Relaxed structures from a DFT study of the reaction Ti(NMe2)4 → Ti(NMe2)3* + NMe2* (dissociative adsorption) on bare Cu(111)

They can include metastable forms and reference structures, such as a clean host or a free molecule. Learned potentials proposed many of the starting structures, and made any amorphous part.

A slab (C8Cu64H24N4Ti), relaxed in r2SCAN+rVV10 with the first 32 atoms held:
101
Lattice="10.07 0 0 -5.035 8.7209 0 0 0 25" pbc="T T F"
Cu 0 1.454 6
Cu 2.518 1.454 6
Cu 5.035 1.454 6
Cu 7.553 1.454 6
Cu -1.259 3.634 6
Cu 1.259 3.634 6
Cu 3.776 3.634 6
Cu 6.294 3.634 6
Cu -2.517 5.814 6
Cu 0 5.814 6
Cu 2.517 5.814 6
Cu 5.035 5.814 6
Cu -3.776 7.994 6
Cu -1.259 7.994 6
Cu 1.259 7.994 6
Cu 3.776 7.994 6
Cu 1.259 0.727 8.056
Cu 3.776 0.727 8.056
Cu 6.294 0.727 8.056
Cu 8.811 0.727 8.056
Cu 0 2.907 8.056
Cu 2.517 2.907 8.056
Cu 5.035 2.907 8.056
Cu 7.552 2.907 8.056
Cu -1.259 5.087 8.056
Cu 1.259 5.087 8.056
Cu 3.776 5.087 8.056
Cu 6.294 5.087 8.056
Cu -2.518 7.267 8.056
Cu 0 7.267 8.056
Cu 2.518 7.267 8.056
Cu 5.035 7.267 8.056
Cu -0.006 0.025 10.097
Cu 2.509 0.004 10.079
Cu 5.026 0.002 10.082
Cu 7.546 0.004 10.079
Cu 1.245 2.206 10.15
Cu 3.766 2.184 10.081
Cu 6.288 2.187 10.08
Cu -2.496 4.353 10.128
Cu 2.479 4.35 10.126
Cu 5.028 4.373 10.068
Cu -1.264 6.54 10.083
Cu 1.247 6.54 10.081
Cu 3.77 6.545 10.074
Cu 6.284 6.547 10.076
Cu -1.259 2.208 10.153
Cu -0.009 4.33 10.223
Cu 2.525 1.435 12.096
Cu 5.028 1.449 12.109
Cu 7.525 1.441 12.094
Cu 3.794 3.643 12.075
Cu 6.256 3.641 12.082
Cu 2.517 5.845 12.083
Cu 5.027 5.828 12.113
Cu -2.541 5.85 12.087
Cu -0.009 5.859 12.108
Cu -3.781 8.002 12.107
Cu -1.265 8.008 12.126
Cu 1.243 8.007 12.119
Cu 3.767 7.998 12.092
Cu -0.008 1.464 12.195
Cu -1.314 3.644 12.431
Cu 1.283 3.64 12.425
H 2.719 5.589 14.435
H 2.935 2.021 14.511
H 3.801 3.549 14.541
N 1.698 3.747 14.549
N -1.699 3.824 14.53
H -2.695 5.684 14.479
H 4.09 7.835 14.481
H 7.125 2.105 14.63
H 7.996 0.442 14.709
H 6.272 3.634 14.66
H -0.955 5.809 14.692
H -3.485 8.31 14.69
H 1.003 5.744 14.782
C 2.914 3.026 14.933
Ti -0.028 2.813 15.003
C 7.178 3.122 15.016
C 1.881 5.132 14.986
C -1.826 5.214 14.969
N -0.049 0.906 15.114
C 3.866 8.713 15.113
C 1.153 0.198 15.52
H 1.935 0.883 15.845
H 3.006 2.974 16.03
H 7.16 3.104 16.117
H 2.124 5.176 16.056
H -1.986 5.269 16.054
H 3.659 8.343 16.13
H -4.102 8.246 16.359
N -0.063 3.091 16.929
H 0.1 5.202 16.878
H -0.328 1.083 17.508
C 0.027 4.381 17.588
C -0.222 2.071 17.947
H 0.907 4.428 18.249
H -0.855 4.564 18.22
H 0.64 2.055 18.632
H -1.111 2.267 18.566

A slab (C8Cu64H24N4Ti), relaxed in r2SCAN+rVV10 with the first 32 atoms held:
101
Lattice="10.07 0 0 -5.035 8.7209 0 0 0 25" pbc="T T F"
Cu 0 1.454 6
Cu 2.518 1.454 6
Cu 5.035 1.454 6
Cu 7.553 1.454 6
Cu -1.259 3.634 6
Cu 1.259 3.634 6
Cu 3.776 3.634 6
Cu 6.294 3.634 6
Cu -2.517 5.814 6
Cu 0 5.814 6
Cu 2.517 5.814 6
Cu 5.035 5.814 6
Cu -3.776 7.994 6
Cu -1.259 7.994 6
Cu 1.259 7.994 6
Cu 3.776 7.994 6
Cu 1.259 0.727 8.056
Cu 3.776 0.727 8.056
Cu 6.294 0.727 8.056
Cu 8.811 0.727 8.056
Cu 0 2.907 8.056
Cu 2.517 2.907 8.056
Cu 5.035 2.907 8.056
Cu 7.552 2.907 8.056
Cu -1.259 5.087 8.056
Cu 1.259 5.087 8.056
Cu 3.776 5.087 8.056
Cu 6.294 5.087 8.056
Cu -2.518 7.267 8.056
Cu 0 7.267 8.056
Cu 2.518 7.267 8.056
Cu 5.035 7.267 8.056
Cu -0.012 0.032 10.138
Cu 2.51 0.004 10.087
Cu 5.03 0.002 10.082
Cu 7.544 0.009 10.084
Cu -1.248 2.175 10.12
Cu 1.226 2.175 10.135
Cu 3.767 2.187 10.084
Cu 6.29 2.205 10.122
Cu 5.059 4.346 10.137
Cu -0.013 4.363 10.084
Cu 2.516 4.365 10.082
Cu 7.527 4.351 10.123
Cu -1.264 6.543 10.084
Cu 1.254 6.542 10.089
Cu 3.772 6.543 10.083
Cu 6.284 6.545 10.087
Cu 5.007 1.434 12.094
Cu 7.541 1.441 12.12
Cu 2.513 1.451 12.104
Cu 3.758 3.639 12.104
Cu -1.261 3.653 12.121
Cu 1.261 3.673 12.098
Cu -2.513 5.843 12.101
Cu -0.009 5.826 12.118
Cu 2.509 5.82 12.134
Cu 5.02 5.827 12.102
Cu -3.776 7.999 12.103
Cu -1.267 7.997 12.132
Cu 1.245 7.995 12.117
Cu 3.742 7.977 12.106
Cu -0.049 1.493 12.384
Cu 6.321 3.607 12.38
N -0.003 1.469 14.411
N 6.305 3.621 14.407
H 6.149 0.286 14.466
H 0.095 4.813 14.472
H 5.421 5.549 14.548
H -4.137 8.268 14.529
H 4.943 1.997 14.557
H 1.343 3.108 14.554
H -2.875 5.545 14.551
H 4.159 8.259 14.565
H 2.103 1.521 14.685
Ti 8.185 2.538 14.748
H 4.203 3.591 14.701
C 0.009 0.087 14.899
C 6.313 5.001 14.9
C 1.204 2.101 14.951
C 5.098 3 14.956
C 6.508 0.148 15.489
C -0.24 4.932 15.506
H 1.938 7.872 15.534
H -0.712 5.923 15.579
N 7.457 1.176 15.861
N -1.17 3.889 15.885
H 0.05 0.056 15.997
H 6.295 5.028 15.999
H 1.155 2.164 16.051
H 5.156 2.932 16.055
H 5.637 0.146 16.162
H 0.649 4.931 16.155
C 7.964 0.937 17.199
C -1.652 4.105 17.236
H 3.237 8.61 17.31
H 8.828 1.562 17.42
H -1.964 5.149 17.368
H 7.56 3.472 17.463
H 7.191 1.132 17.958
H -0.866 3.903 17.978

A slab (C8Cu64H24N4Ti), relaxed in r2SCAN+rVV10 with the first 32 atoms held:
101
Lattice="10.07 0 0 -5.035 8.7209 0 0 0 25" pbc="T T F"
Cu 0 1.454 6
Cu 2.518 1.454 6
Cu 5.035 1.454 6
Cu 7.553 1.454 6
Cu -1.259 3.634 6
Cu 1.259 3.634 6
Cu 3.776 3.634 6
Cu 6.294 3.634 6
Cu -2.517 5.814 6
Cu 0 5.814 6
Cu 2.517 5.814 6
Cu 5.035 5.814 6
Cu -3.776 7.994 6
Cu -1.259 7.994 6
Cu 1.259 7.994 6
Cu 3.776 7.994 6
Cu 1.259 0.727 8.056
Cu 3.776 0.727 8.056
Cu 6.294 0.727 8.056
Cu 8.811 0.727 8.056
Cu 0 2.907 8.056
Cu 2.517 2.907 8.056
Cu 5.035 2.907 8.056
Cu 7.552 2.907 8.056
Cu -1.259 5.087 8.056
Cu 1.259 5.087 8.056
Cu 3.776 5.087 8.056
Cu 6.294 5.087 8.056
Cu -2.518 7.267 8.056
Cu 0 7.267 8.056
Cu 2.518 7.267 8.056
Cu 5.035 7.267 8.056
Cu 2.513 0.014 10.087
Cu 5.02 0.001 10.079
Cu 7.538 0 10.081
Cu 10.061 0.008 10.083
Cu -1.263 2.188 10.081
Cu 1.253 2.187 10.094
Cu 3.77 2.217 10.139
Cu 6.287 2.18 10.075
Cu -2.523 4.386 10.127
Cu -0.002 4.365 10.091
Cu 2.537 4.353 10.145
Cu 5.016 4.352 10.123
Cu -3.764 6.537 10.119
Cu -1.297 6.529 10.144
Cu 1.239 6.54 10.077
Cu 3.767 6.546 10.079
Cu 5.028 1.441 12.098
Cu 7.56 1.448 12.092
Cu -0.004 1.465 12.137
Cu 2.512 1.473 12.129
Cu -1.244 3.621 12.115
Cu 1.255 3.637 12.129
Cu 6.307 3.594 12.099
Cu -0.018 5.816 12.122
Cu 2.481 5.849 12.094
Cu 5.009 5.844 12.074
Cu -3.793 8.035 12.095
Cu -1.276 8.002 12.115
Cu 1.239 7.995 12.108
Cu 3.764 8.012 12.112
Cu 3.831 3.677 12.436
Cu -2.596 5.775 12.402
H 5.289 1.261 14.532
N 3.967 4.013 14.537
H 2.324 5.355 14.46
N -2.851 5.759 14.542
H -2.685 7.868 14.505
H 6.86 0.488 14.566
H 3.893 6.139 14.58
H -1.032 4.679 14.692
H 5.735 7.279 14.669
H -0.864 6.424 14.815
H 3.547 1.957 14.88
H 8.9 1.995 14.912
C 3.321 5.271 14.924
H 2.166 3.028 15.023
Ti 5.985 4.146 14.961
C -3.302 7.087 14.973
C 6.217 1.204 15.102
C -1.504 5.576 15.098
N 6.872 2.491 15.201
C 3.241 2.941 15.232
C 8.22 2.326 15.713
H 3.189 5.326 16.011
H 6 0.789 16.099
H -1.466 3.249 16.141
H -3.213 7.2 16.061
H -1.535 5.519 16.198
H 3.394 3.006 16.32
H 8.233 1.561 16.502
H 4.996 6.43 16.753
N 5.78 4.463 16.873
H 6.373 2.551 17.534
C 5.28 5.68 17.487
C 6.044 3.506 17.931
H 4.396 5.47 18.108
H 6.036 6.127 18.151
H 5.141 3.333 18.536
H 6.816 3.881 18.621

A slab (C8Cu64H24N4Ti), relaxed in r2SCAN+rVV10 with the first 32 atoms held:
101
Lattice="10.07 0 0 -5.035 8.7209 0 0 0 25" pbc="T T F"
Cu 0 1.454 6
Cu 2.518 1.454 6
Cu 5.035 1.454 6
Cu 7.552 1.454 6
Cu -1.259 3.634 6
Cu 1.259 3.634 6
Cu 3.776 3.634 6
Cu 6.294 3.634 6
Cu -2.518 5.814 6
Cu 0 5.814 6
Cu 2.518 5.814 6
Cu 5.035 5.814 6
Cu -3.776 7.994 6
Cu -1.259 7.994 6
Cu 1.259 7.994 6
Cu 3.776 7.994 6
Cu 1.259 0.727 8.056
Cu 3.776 0.727 8.056
Cu 6.294 0.727 8.056
Cu 8.811 0.727 8.056
Cu 0 2.907 8.056
Cu 2.518 2.907 8.056
Cu 5.035 2.907 8.056
Cu 7.552 2.907 8.056
Cu -1.259 5.087 8.056
Cu 1.259 5.087 8.056
Cu 3.776 5.087 8.056
Cu 6.294 5.087 8.056
Cu -2.518 7.267 8.056
Cu 0 7.267 8.056
Cu 2.518 7.267 8.056
Cu 5.035 7.267 8.056
Cu 2.515 0.003 10.075
Cu 5.029 0.012 10.081
Cu 7.539 0.002 10.077
Cu 10.06 0.003 10.083
Cu 1.251 2.186 10.078
Cu 3.769 2.216 10.128
Cu 6.288 2.214 10.13
Cu 8.802 2.187 10.08
Cu -0.008 4.377 10.069
Cu 2.538 4.357 10.129
Cu 7.518 4.355 10.125
Cu -1.271 6.546 10.077
Cu 1.255 6.546 10.079
Cu 3.784 6.534 10.098
Cu 6.27 6.534 10.097
Cu 5.029 4.337 10.263
Cu 2.49 1.447 12.083
Cu 5.026 1.449 12.093
Cu 7.565 1.442 12.087
Cu -0.01 1.458 12.12
Cu -1.241 3.639 12.081
Cu 1.222 3.638 12.077
Cu -2.518 5.847 12.091
Cu -0.012 5.835 12.104
Cu 2.497 5.854 12.096
Cu -3.786 8.014 12.092
Cu -1.262 8.005 12.116
Cu 1.243 8.005 12.123
Cu 3.762 8.01 12.106
Cu 5.022 5.843 12.217
Cu 6.328 3.645 12.437
Cu 3.732 3.65 12.432
H 2.39 1.635 14.426
H 7.8 1.652 14.491
N 6.721 3.465 14.53
H 2.008 5.19 14.519
H -4.185 8.223 14.507
N 3.325 3.524 14.552
H 1.217 3.621 14.574
H -1.26 3.766 14.633
H 6.064 1.449 14.681
H -2.196 5.244 14.657
H -3.004 6.935 14.696
H 3.427 7.66 14.672
H 4.11 1.559 14.776
C 2.082 4.189 14.948
C 3.204 2.13 14.982
C 6.904 2.081 14.969
C -2.187 4.216 15.017
Ti 5.047 4.474 14.995
N 5.06 6.384 15.095
C -3.924 7.338 15.115
C 3.829 7.045 15.495
H 3.064 6.329 15.79
H 2.005 4.246 16.046
H 7.051 2.033 16.056
H 2.962 2.069 16.05
H -2.153 4.209 16.117
H -3.728 7.69 16.141
H 4.013 7.703 16.355
H 4.97 2.09 16.88
N 5.093 4.204 16.923
H 5.33 6.217 17.494
C 5.03 2.915 17.587
C 5.238 5.23 17.937
H 5.919 2.751 18.215
H 4.155 2.853 18.252
H 6.131 5.048 18.554
H 4.378 5.237 18.624

A slab (C8Cu64H24N4Ti), relaxed in r2SCAN+rVV10 with the first 32 atoms held:
101
Lattice="10.07 0 0 -5.035 8.7209 0 0 0 25" pbc="T T F"
Cu 0 1.454 6
Cu 2.518 1.454 6
Cu 5.035 1.454 6
Cu 7.553 1.454 6
Cu -1.259 3.634 6
Cu 1.259 3.634 6
Cu 3.776 3.634 6
Cu 6.294 3.634 6
Cu -2.517 5.814 6
Cu 0 5.814 6
Cu 2.517 5.814 6
Cu 5.035 5.814 6
Cu -3.776 7.994 6
Cu -1.259 7.994 6
Cu 1.259 7.994 6
Cu 3.776 7.994 6
Cu 1.259 0.727 8.056
Cu 3.776 0.727 8.056
Cu 6.294 0.727 8.056
Cu 8.811 0.727 8.056
Cu 0 2.907 8.056
Cu 2.517 2.907 8.056
Cu 5.035 2.907 8.056
Cu 7.552 2.907 8.056
Cu -1.259 5.087 8.056
Cu 1.259 5.087 8.056
Cu 3.776 5.087 8.056
Cu 6.294 5.087 8.056
Cu -2.518 7.267 8.056
Cu 0 7.267 8.056
Cu 2.518 7.267 8.056
Cu 5.035 7.267 8.056
Cu 2.531 0.004 10.09
Cu 5.028 0.006 10.064
Cu 7.53 0.003 10.083
Cu 10.063 0.009 10.086
Cu 1.255 2.182 10.083
Cu 3.775 2.203 10.13
Cu 6.278 2.202 10.128
Cu 8.806 2.182 10.084
Cu 7.515 4.348 10.133
Cu -0.008 4.381 10.128
Cu 2.539 4.353 10.133
Cu 5.029 4.36 10.134
Cu -1.244 6.532 10.119
Cu 1.229 6.529 10.113
Cu 3.759 6.55 10.07
Cu -3.771 6.551 10.071
Cu 5.027 1.385 12.108
Cu -0.005 1.463 12.126
Cu 2.508 1.457 12.124
Cu 7.546 1.455 12.108
Cu -1.286 3.61 12.107
Cu 1.262 3.61 12.102
Cu -2.527 5.843 12.092
Cu 2.506 5.856 12.099
Cu 5.026 5.918 12.051
Cu -3.771 8.031 12.103
Cu 1.235 7.993 12.137
Cu 3.756 8.027 12.107
Cu -1.248 7.998 12.159
Cu 3.769 3.678 12.289
Cu 6.279 3.655 12.318
Cu -0.015 5.785 12.354
N 5.003 3.764 13.894
H 5.074 5.885 14.155
H 4.891 1.677 14.279
H 7.466 0.994 14.432
H 1.221 3.782 14.528
H -2.927 7.214 14.457
Ti 0.05 7.485 14.545
N -0.001 5.509 14.605
H -1.185 3.76 14.712
C 5.031 4.954 14.739
H -2.094 5.27 14.739
H 2.098 5.312 14.698
C 4.903 2.636 14.812
C 1.197 4.777 15.004
C -1.178 4.795 15.087
H 3.596 8.589 15.138
H 1.652 0.025 15.189
C 7.66 0.363 15.304
H 3.974 2.691 15.397
H 5.904 4.943 15.408
H 4.135 5.01 15.377
C -2.807 7.823 15.356
H 5.748 2.618 15.519
N 1.564 8.124 15.488
N -1.412 8.124 15.607
H 1.219 4.622 16.093
H 7.755 1.013 16.187
H -1.188 4.761 16.188
H -3.257 7.287 16.206
C 1.703 7.409 16.744
C 3.744 0.195 16.816
H 3.096 1.08 16.763
H 2.624 6.809 16.77
H 0.857 6.734 16.912
H 4.767 0.533 16.964
H 1.733 8.109 17.591
H -1.608 8.341 17.699

A slab (C8Cu64H24N4Ti), relaxed in r2SCAN+rVV10 with the first 32 atoms held:
101
Lattice="10.07 0 0 -5.035 8.7209 0 0 0 25" pbc="T T F"
Cu 0 1.454 6
Cu 2.518 1.454 6
Cu 5.035 1.454 6
Cu 7.553 1.454 6
Cu -1.259 3.634 6
Cu 1.259 3.634 6
Cu 3.776 3.634 6
Cu 6.294 3.634 6
Cu -2.517 5.814 6
Cu 0 5.814 6
Cu 2.517 5.814 6
Cu 5.035 5.814 6
Cu -3.776 7.994 6
Cu -1.259 7.994 6
Cu 1.259 7.994 6
Cu 3.776 7.994 6
Cu 1.259 0.727 8.056
Cu 3.776 0.727 8.056
Cu 6.294 0.727 8.056
Cu 8.811 0.727 8.056
Cu 0 2.907 8.056
Cu 2.517 2.907 8.056
Cu 5.035 2.907 8.056
Cu 7.552 2.907 8.056
Cu -1.259 5.087 8.056
Cu 1.259 5.087 8.056
Cu 3.776 5.087 8.056
Cu 6.294 5.087 8.056
Cu -2.518 7.267 8.056
Cu 0 7.267 8.056
Cu 2.518 7.267 8.056
Cu 5.035 7.267 8.056
Cu 2.502 0 10.088
Cu 1.243 2.184 10.078
Cu 3.762 2.19 10.079
Cu 6.294 2.182 10.136
Cu 8.779 2.176 10.118
Cu 5.047 4.345 10.11
Cu -0.005 4.367 10.073
Cu 2.516 4.375 10.078
Cu 7.522 4.356 10.114
Cu -1.273 6.537 10.086
Cu 6.282 6.542 10.069
Cu 1.266 6.552 10.085
Cu 3.773 6.571 10.119
Cu 0.003 8.718 10.079
Cu 5.013 8.709 10.132
Cu 7.578 0.028 10.223
Cu 4.941 1.416 12.061
Cu -0.008 1.476 12.094
Cu 2.473 1.452 12.113
Cu 1.253 3.643 12.113
Cu 3.738 3.641 12.108
Cu -1.22 3.681 12.074
Cu -2.544 5.827 12.12
Cu 0.002 5.826 12.104
Cu 2.515 5.817 12.117
Cu 5.043 5.79 12.115
Cu -3.773 7.974 12.127
Cu -1.282 7.984 12.109
Cu 1.227 7.978 12.123
Cu 7.51 1.486 12.327
Cu 6.252 3.643 12.277
Cu 3.794 7.984 12.409
N 6.79 2.556 13.902
H 5.054 1.338 14.155
H -1.526 3.682 14.319
H -1.71 6.213 14.366
H 9.224 1.431 14.48
H 2.511 5.062 14.464
Ti 5.127 6.455 14.558
N 3.977 8.055 14.613
H 0.668 0.555 14.723
C 5.636 2.109 14.685
C 7.628 3.331 14.813
H 7.108 0.175 14.877
H 4.965 2.943 14.912
H 2.091 7.136 14.864
C 9.681 0.58 14.996
H 7.096 4.214 15.195
C 2.638 8.018 15.195
C -1.927 6.726 15.306
H -1.454 7.719 15.252
H 2.869 3.596 15.364
C 2.895 4.695 15.42
N -3.35 6.835 15.522
H 5.957 1.663 15.64
H 7.926 2.726 15.685
N 4.239 5.175 15.676
H 9.59 0.753 16.077
H -1.448 6.165 16.123
H 2.202 5.01 16.216
H 2.693 8.013 16.295
C -3.63 7.459 16.804
H -3.233 8.482 16.846
H 4.597 3.593 17.02
C 4.705 4.685 16.959
H 5.364 7.505 16.999
H 5.755 4.926 17.115
H -3.172 6.888 17.624
H 4.117 5.112 17.786

A slab (C8Cu64H24N4Ti), relaxed in r2SCAN+rVV10 with the first 32 atoms held:
101
Lattice="10.07 0 0 -5.035 8.7209 0 0 0 25" pbc="T T F"
Cu 0 1.454 6
Cu 2.518 1.454 6
Cu 5.035 1.454 6
Cu 7.552 1.454 6
Cu -1.259 3.634 6
Cu 1.259 3.634 6
Cu 3.776 3.634 6
Cu 6.294 3.634 6
Cu -2.518 5.814 6
Cu 0 5.814 6
Cu 2.518 5.814 6
Cu 5.035 5.814 6
Cu -3.776 7.994 6
Cu -1.259 7.994 6
Cu 1.259 7.994 6
Cu 3.776 7.994 6
Cu 1.259 0.727 8.056
Cu 3.776 0.727 8.056
Cu 6.294 0.727 8.056
Cu 8.811 0.727 8.056
Cu 0 2.907 8.056
Cu 2.518 2.907 8.056
Cu 5.035 2.907 8.056
Cu 7.552 2.907 8.056
Cu -1.259 5.087 8.056
Cu 1.259 5.087 8.056
Cu 3.776 5.087 8.056
Cu 6.294 5.087 8.056
Cu -2.518 7.267 8.056
Cu 0 7.267 8.056
Cu 2.518 7.267 8.056
Cu 5.035 7.267 8.056
Cu 2.517 0.003 10.098
Cu 5.029 -0.001 10.094
Cu 7.538 0.009 10.076
Cu 1.257 2.181 10.092
Cu 3.773 2.182 10.095
Cu 6.295 2.207 10.144
Cu 8.799 2.169 10.091
Cu 0 4.37 10.084
Cu 2.516 4.381 10.102
Cu 5.047 4.354 10.116
Cu 7.543 4.369 10.134
Cu -3.767 6.531 10.119
Cu -1.294 6.528 10.144
Cu 1.247 6.551 10.084
Cu 3.759 6.552 10.083
Cu 5.022 8.713 10.098
Cu 0.015 1.44 12.126
Cu 2.517 1.452 12.137
Cu 5.025 1.453 12.123
Cu -1.19 3.591 12.063
Cu 1.281 3.63 12.122
Cu 3.758 3.637 12.113
Cu 0.012 5.827 12.113
Cu 4.964 5.859 12.068
Cu -3.778 8.006 12.113
Cu -1.262 7.994 12.147
Cu 1.255 8.004 12.144
Cu 7.557 1.42 12.158
Cu 2.495 5.847 12.174
Cu 3.738 8.01 12.159
Cu 6.301 3.618 12.266
Cu -2.519 5.812 12.314
N 6.918 4.672 13.863
H -1.285 3.682 14.178
H 5.027 5.602 14.195
H 0.331 5.541 14.541
H 4.187 1.478 14.6
H 4.741 7.948 14.57
C -2.149 4.072 14.737
C 5.878 5.181 14.75
Ti 1.913 7.926 14.729
H 5.915 1.785 14.796
H 1.529 4.273 14.803
H 0.095 0.88 15.032
C 1.089 5.182 15.246
H -1.743 7.958 15.234
C 5.056 1.279 15.251
H 7.497 3.232 15.303
H 5.482 4.374 15.384
H 6.269 5.969 15.413
N 0.26 8.578 15.389
C 4.627 8.683 15.375
H -1.77 4.807 15.462
N 2.094 6.191 15.489
N 8.265 0.2 15.67
C -0.893 7.902 15.935
H -0.677 6.853 16.126
H 4.857 1.743 16.23
H 3.451 4.77 16.234
H 0.583 4.895 16.182
H 5.164 8.309 16.261
C 3.03 5.749 16.499
H 3.847 6.458 16.617
H 8.665 1.978 16.73
C 8.109 1.036 16.838
H -1.208 8.367 16.88
H 7.059 1.268 17.016
H 2.528 5.634 17.471
H 8.503 0.529 17.731
